Relaxed crystal structures

MgTi3Ta2C6 (C2/m), relaxed in r2SCAN:
{"group": "C2/m", "cell": {"a": 5.401, "b": 9.342, "c": 5.387, "beta": 109.58}, "sites": [["Mg", "2b", 0, 0.5, 0], ["Ta", "4g", 0, 0.1677, 0], ["Ti", "2c", 0, 0, 0.5], ["Ti", "4h", 0, 0.6644, 0.5], ["C", "4i", 0.2434, 0, 0.2589], ["C", "8j", 0.2574, 0.3284, 0.2559]]}

HfTiBC (Cmcm), relaxed in r2SCAN:
{"group": "Cmcm", "cell": {"a": 3.309, "b": 17.777, "c": 3.169}, "sites": [["Ti", "4c", 0, 0.0667, 0.25], ["Hf", "4c", 0, 0.3134, 0.25], ["B", "4c", 0, 0.4717, 0.25], ["C", "4c", 0, 0.1847, 0.25]]}

HfTi3C3N (R3m), relaxed in r2SCAN:
{"group": "R3m", "cell": {"a": 3.112, "c": 30.272}, "sites": [["Hf", "3a", 0, 0, 0], ["Ti", "3a", 0, 0, 0.2482], ["Ti", "3a", 0, 0, 0.5014], ["Ti", "3a", 0, 0, 0.7546], ["C", "3a", 0, 0, 0.1256], ["C", "3a", 0, 0, 0.624], ["C", "3a", 0, 0, 0.8749], ["N", "3a", 0, 0, 0.3783]]}

HfTi2TaC3N (R3m), relaxed in r2SCAN:
{"group": "R3m", "cell": {"a": 3.135, "c": 30.485}, "sites": [["Hf", "3a", 0, 0, 0], ["Ti", "3a", 0, 0, 0.2492], ["Ta", "3a", 0, 0, 0.5005], ["Ti", "3a", 0, 0, 0.7528], ["C", "3a", 0, 0, 0.1246], ["C", "3a", 0, 0, 0.6241], ["C", "3a", 0, 0, 0.8756], ["N", "3a", 0, 0, 0.3775]]}

HfTiCN (R-3m), relaxed in PBEsol:
{"group": "R-3m", "cell": {"a": 3.13, "c": 30.427}, "sites": [["Hf", "6c", 0, 0, 0.3773], ["Ti", "6c", 0, 0, 0.1281], ["C", "3a", 0, 0, 0], ["C", "3b", 0, 0, 0.5], ["N", "6c", 0, 0, 0.2463]]}

HfTi5C4N2 (P3m1), relaxed in r2SCAN:
{"group": "P3m1", "cell": {"a": 3.08, "c": 15.065}, "sites": [["Hf", "1a", 0, 0, 0], ["N", "1b", "1/3", "2/3", 0.0911], ["Ti", "1c", "2/3", "1/3", 0.177], ["C", "1a", 0, 0, 0.2541], ["Ti", "1b", "1/3", "2/3", 0.3381], ["C", "1c", "2/3", "1/3", 0.4219], ["Ti", "1a", 0, 0, 0.5001], ["N", "1b", "1/3", "2/3", 0.5835], ["Ti", "1c", "2/3", "1/3", 0.6674], ["C", "1a", 0, 0, 0.7454], ["Ti", "1b", "1/3", "2/3", 0.8293], ["C", "1c", "2/3", "1/3", 0.9129]]}

HfTi3C3N (P21/m), relaxed in r2SCAN:
{"group": "P2_1/m", "cell": {"a": 5.392, "b": 3.112, "c": 10.245, "beta": 100.11}, "sites": [["Hf", "2e", 0.7492, 0.75, 0.001], ["Ti", "2e", 0.5038, 0.75, 0.2589], ["Ti", "2e", 0.0016, 0.25, 0.2603], ["Ti", "2e", 0.2503, 0.75, 0.4997], ["N", "2e", 0.1254, 0.75, 0.1301], ["C", "2e", 0.6282, 0.25, 0.132], ["C", "2e", 0.8761, 0.75, 0.3757], ["C", "2e", 0.3744, 0.25, 0.3762]]}

HfTi3C3N (Pm), relaxed in r2SCAN:
{"group": "Pm", "cell": {"a": 5.382, "b": 3.107, "c": 10.261, "beta": 100.09}, "sites": [["Hf", "1a", 0, 0, 0], ["Hf", "1b", 0.5, 0.5, -0.0008], ["N", "1a", 0.3772, 0, 0.1322], ["C", "1b", 0.878, 0.5, 0.1349], ["Ti", "1a", 0.7529, 0, 0.2577], ["Ti", "1b", 0.2503, 0.5, 0.2596], ["C", "1a", 0.1256, 0, 0.3779], ["C", "1b", 0.6254, 0.5, 0.3781], ["Ti", "1a", 0.5004, 0, 0.5004], ["Ti", "1b", 1.0002, 0.5, 0.4998], ["N", "1a", 0.8734, 0, 0.6222], ["C", "1b", 0.3737, 0.5, 0.6219], ["Ti", "1a", 0.2467, 0, 0.7424], ["Ti", "1b", 0.7462, 0.5, 0.7426], ["C", "1a", 0.6214, 0, 0.8655], ["C", "1b", 0.1214, 0.5, 0.8653]]}
